Relaxed structures: P63mc ZnO(11-20) on R-3c NaNO3(10-11)

2 cells of ZnO(11-20) on 2 of NaNO3(10-11), with [0001] along [1-210]; the film is strained by −1.5% and −3.2% in the plane and +2.8% along its normal. The learned potential PET-MAD placed the film on the substrate, for up to three pairs of terminations. DFT then relaxed up to 6 Å on each side of the interface, with the rest of the substrate held and the rest of the film rigid, and the same atoms of each slab alone.

The interface (18 N, 18 Na, 110 O and 56 Zn atoms), relaxed in r2SCAN+rVV10:
202
Lattice="5.0344 0 0 0 11.029 0 0 0 56" pbc="T T F"
O 2.868 3.897 7.049
Na 5.017 2.943 7.114
O 0.993 0.867 7.31
O 4.028 0.072 7.532
N 0.154 0.173 7.947
N 2.373 4.576 7.972
O 1.131 4.785 7.98
O 3.084 5.034 8.89
O 0.51 10.669 9.028
Na 2.519 0.819 9.133
Na 4.998 6.46 9.13
O 1.865 7.778 9.134
O 4.279 2.39 9.248
O 1.226 2.639 10.086
N 2.499 8.107 10.142
O 3.756 8.107 10.125
N 5.017 2.671 10.216
Na 0.002 9.757 11.147
O 3.203 0.174 11.235
Na 2.53 4.263 11.198
O 0.665 5.679 11.233
O 1.907 8.442 11.201
O 4.502 2.991 11.305
O 1.302 0.416 12.239
N 2.549 0.422 12.272
N 0.024 5.938 12.275
O 3.812 5.928 12.253
O 3.146 0.689 13.336
Na 0 2.067 13.336
O 1.888 3.446 13.336
O 0.629 6.203 13.336
Na 2.517 7.582 13.336
O 4.405 8.96 13.336
N 2.517 3.733 14.387
O 3.776 3.733 14.387
N 0 9.248 14.387
O 1.258 9.248 14.387
O 0.629 1.263 15.439
O 1.888 4.02 15.438
Na 0 5.399 15.439
O 3.146 6.778 15.439
O 4.405 9.535 15.438
Na 2.517 10.914 15.439
N 0 1.55 16.49
O 3.776 1.55 16.49
O 1.259 7.065 16.49
N 2.517 7.065 16.49
O 0.629 1.838 17.541
Na 2.517 3.216 17.542
O 4.405 4.595 17.542
O 3.146 7.352 17.541
Na 0 8.731 17.542
O 1.888 10.11 17.542
N 0 4.882 18.593
O 1.258 4.882 18.593
N 2.517 10.397 18.593
O 3.776 10.397 18.593
Na 0 1.034 19.645
O 3.146 2.412 19.645
O 4.405 5.17 19.644
Na 2.517 6.548 19.645
O 0.629 7.927 19.645
O 1.888 10.684 19.644
O 1.279 2.712 20.699
N 2.529 2.668 20.706
N 0.026 8.136 20.724
O 3.811 8.101 20.755
O 4.373 0.15 21.749
O 2.039 5.624 21.693
Na 2.53 9.813 21.674
O 3.159 2.88 21.768
Na 5.03 4.321 21.787
O 0.671 8.374 21.766
O 1.289 0.423 22.643
N 0.041 0.391 22.766
N 2.448 5.937 22.822
O 3.669 5.829 23.119
O 1.647 6.323 23.702
O 3.066 9.023 23.725
O 4.552 0.604 23.87
Na 2.573 1.772 23.907
O 0.773 3.346 23.972
Na 0.004 7.874 24.081
N 0.068 3.707 24.942
N 2.604 8.896 24.881
O 3.927 3.309 25.065
O 1.509 9.355 25.199
Na 2.695 5.196 25.396
O 3.326 8.234 25.705
O 0.553 4.516 25.771
O 3.274 0.022 27.247
O 0.773 1.956 27.25
O 0.682 7.423 27.3
Zn 0.098 0.199 27.438
O 3.178 5.627 27.434
Zn 2.568 7.46 27.465
Zn 2.609 1.745 27.569
Zn 0.033 5.683 27.579
Zn 0.201 2.796 28.922
Zn 0.182 8.33 28.924
O 0.752 10.214 28.947
Zn 2.721 10.208 28.921
O 3.27 2.816 29.003
Zn 2.672 4.69 29.022
O 3.256 8.353 29.036
O 0.714 4.66 29.06
Zn 0.194 0.039 30.633
O 3.257 0.044 30.619
O 0.738 1.924 30.618
O 0.723 7.466 30.633
Zn 2.706 1.919 30.668
Zn 0.171 5.589 30.696
O 3.241 5.571 30.681
Zn 2.691 7.45 30.668
Zn 0.195 2.794 32.288
O 3.26 2.797 32.311
O 0.734 4.675 32.323
Zn 2.7 4.673 32.319
Zn 0.188 8.33 32.302
O 3.255 8.329 32.321
O 0.739 10.213 32.3
Zn 2.711 10.206 32.291
O 3.253 0.043 33.964
Zn 0.185 0.052 33.965
O 0.735 1.933 33.965
Zn 2.702 1.923 33.965
Zn 0.185 5.567 33.965
O 3.253 5.557 33.964
O 0.735 7.447 33.965
Zn 2.702 7.437 33.965
Zn 0.185 2.81 35.626
O 3.253 2.8 35.625
O 0.735 4.69 35.626
Zn 2.702 4.68 35.625
Zn 0.185 8.324 35.626
O 3.253 8.315 35.625
O 0.735 10.204 35.626
Zn 2.702 10.194 35.625
O 3.253 0.043 37.286
Zn 0.185 0.052 37.286
O 0.735 1.933 37.287
Zn 2.702 1.923 37.286
Zn 0.185 5.567 37.286
O 3.253 5.557 37.286
O 0.735 7.447 37.287
Zn 2.702 7.437 37.286
Zn 0.185 2.81 38.947
O 3.253 2.8 38.947
O 0.735 4.69 38.948
Zn 2.702 4.68 38.947
Zn 0.185 8.324 38.947
O 3.253 8.315 38.947
O 0.735 10.204 38.948
Zn 2.702 10.194 38.947
O 3.253 0.043 40.607
Zn 0.185 0.052 40.608
O 0.735 1.933 40.608
Zn 2.702 1.923 40.608
Zn 0.185 5.567 40.608
O 3.253 5.557 40.607
O 0.735 7.447 40.608
Zn 2.702 7.437 40.608
Zn 0.185 2.81 42.269
O 3.253 2.8 42.268
O 0.735 4.69 42.269
Zn 2.702 4.68 42.269
Zn 0.185 8.324 42.269
O 3.253 8.315 42.268
O 0.735 10.204 42.269
Zn 2.702 10.194 42.269
O 3.253 0.043 43.929
Zn 0.185 0.052 43.93
O 0.735 1.933 43.93
Zn 2.702 1.923 43.929
Zn 0.185 5.567 43.93
O 3.253 5.557 43.929
O 0.735 7.447 43.93
Zn 2.702 7.437 43.929
Zn 0.177 2.828 45.566
O 3.243 2.785 45.597
O 0.726 4.708 45.598
Zn 2.694 4.664 45.567
Zn 0.177 8.342 45.566
O 3.243 8.299 45.597
O 0.726 10.223 45.598
Zn 2.694 10.178 45.567
O 3.258 0.022 47.232
O 0.741 1.96 47.233
O 3.258 5.537 47.232
O 0.741 7.474 47.233
Zn 0.185 0.093 47.284
Zn 2.702 1.889 47.286
Zn 0.185 5.607 47.284
Zn 2.702 7.403 47.286
Zn 0.047 3.031 48.682
Zn 2.562 4.469 48.684
Zn 0.047 8.545 48.682
Zn 2.562 9.983 48.684
O 3.255 2.747 48.926
O 0.737 4.754 48.928
O 3.255 8.262 48.926
O 0.737 10.269 48.928

The strained slab of P63mc ZnO(11-20) alone (56 O and 56 Zn atoms), relaxed in r2SCAN+rVV10:
112
Lattice="5.0344 0 0 0 11.029 0 0 0 35.84" pbc="T T F"
O 0.737 1.979 7.112
O 3.255 5.486 7.112
O 0.738 7.493 7.112
O 3.254 11.001 7.113
Zn 0.046 0.255 7.359
Zn 2.561 1.694 7.356
Zn 0.047 5.77 7.359
Zn 2.562 7.207 7.356
Zn 0.184 2.832 8.755
O 3.256 2.761 8.808
Zn 2.701 4.628 8.752
O 0.74 4.699 8.807
Zn 0.185 8.346 8.755
O 3.256 8.275 8.808
Zn 2.701 10.142 8.752
O 0.739 10.213 8.807
O 3.242 0.01 10.441
O 0.725 1.932 10.441
O 3.243 5.524 10.441
O 0.725 7.446 10.441
Zn 0.177 0.051 10.475
Zn 2.694 1.889 10.474
Zn 0.177 5.566 10.475
Zn 2.694 7.403 10.474
Zn 0.183 2.793 12.107
O 3.248 2.781 12.116
O 0.731 4.672 12.115
Zn 2.701 4.659 12.104
Zn 0.184 8.307 12.107
O 3.249 8.296 12.116
O 0.731 10.187 12.115
Zn 2.7 10.173 12.104
Zn 0.177 0.033 13.765
O 3.245 0.023 13.765
O 0.728 1.913 13.766
Zn 2.694 1.903 13.765
Zn 0.177 5.547 13.765
O 3.245 5.538 13.765
O 0.728 7.427 13.766
Zn 2.694 7.418 13.765
Zn 0.177 2.79 15.426
O 3.245 2.78 15.425
O 0.728 4.67 15.427
Zn 2.694 4.66 15.426
Zn 0.177 8.305 15.426
O 3.245 8.295 15.425
O 0.728 10.185 15.427
Zn 2.694 10.175 15.426
Zn 0.177 0.033 17.087
O 3.245 0.023 17.086
O 0.728 1.913 17.087
Zn 2.694 1.903 17.087
Zn 0.177 5.547 17.087
O 3.245 5.538 17.086
O 0.728 7.427 17.087
Zn 2.694 7.418 17.087
Zn 0.177 2.79 18.748
O 3.245 2.78 18.747
O 0.728 4.67 18.748
Zn 2.694 4.66 18.748
Zn 0.177 8.305 18.748
O 3.245 8.295 18.747
O 0.728 10.185 18.748
Zn 2.694 10.175 18.748
Zn 0.177 0.033 20.409
O 3.245 0.023 20.408
O 0.728 1.913 20.409
Zn 2.694 1.903 20.408
Zn 0.177 5.547 20.409
O 3.245 5.538 20.408
O 0.728 7.427 20.409
Zn 2.694 7.418 20.408
Zn 0.177 2.79 22.069
O 3.245 2.78 22.069
O 0.728 4.67 22.07
Zn 2.694 4.66 22.069
Zn 0.177 8.305 22.069
O 3.245 8.295 22.069
O 0.728 10.185 22.07
Zn 2.694 10.175 22.069
Zn 0.177 0.033 23.73
O 3.245 0.023 23.729
O 0.728 1.913 23.73
Zn 2.694 1.903 23.73
Zn 0.177 5.547 23.73
O 3.245 5.538 23.729
O 0.728 7.427 23.73
Zn 2.694 7.418 23.73
Zn 0.17 2.808 25.367
O 3.236 2.765 25.397
Zn 2.687 4.644 25.367
O 0.718 4.689 25.399
Zn 0.17 8.323 25.367
O 3.236 8.28 25.397
O 0.718 10.203 25.399
Zn 2.687 10.159 25.367
O 3.25 0.003 27.032
O 0.733 1.94 27.034
O 3.25 5.517 27.032
O 0.733 7.455 27.034
Zn 0.178 0.073 27.085
Zn 2.695 1.869 27.086
Zn 0.178 5.588 27.085
Zn 2.695 7.383 27.086
Zn 0.039 3.011 28.482
Zn 2.554 4.449 28.485
Zn 0.039 8.525 28.482
Zn 2.554 9.964 28.485
O 3.248 2.728 28.727
O 0.729 4.735 28.728
O 3.248 8.242 28.727
O 0.729 10.249 28.728
